Relaxed structures from a DFT study of the gas-phase oxidative addition PtCl2(CO)2 + CH3OH → PtH(CH3O)Cl2(CO)2

They can include metastable forms and fragments. Learned potentials proposed many of the starting structures.

A free molecule (3 C, 2 Cl, 4 H, 3 O and 1 Pt atoms, singlet), relaxed in ωB97X-D3(BJ):
13
pbc="F F F"
Pt -0.427 0.553 -0.139
C 1.617 -1.313 0.676
H 1.993 -2.341 0.541
H 2.435 -0.612 0.425
H 1.341 -1.184 1.739
O 0.51 -1.162 -0.183
C -1.345 2.277 -0.092
O -1.824 3.292 -0.022
C -1.794 -0.569 -1.443
O -2.404 -1.252 -2.089
Cl 0.836 1.261 -1.949
Cl -1.566 -0.13 1.761
H 0.628 1.182 0.776
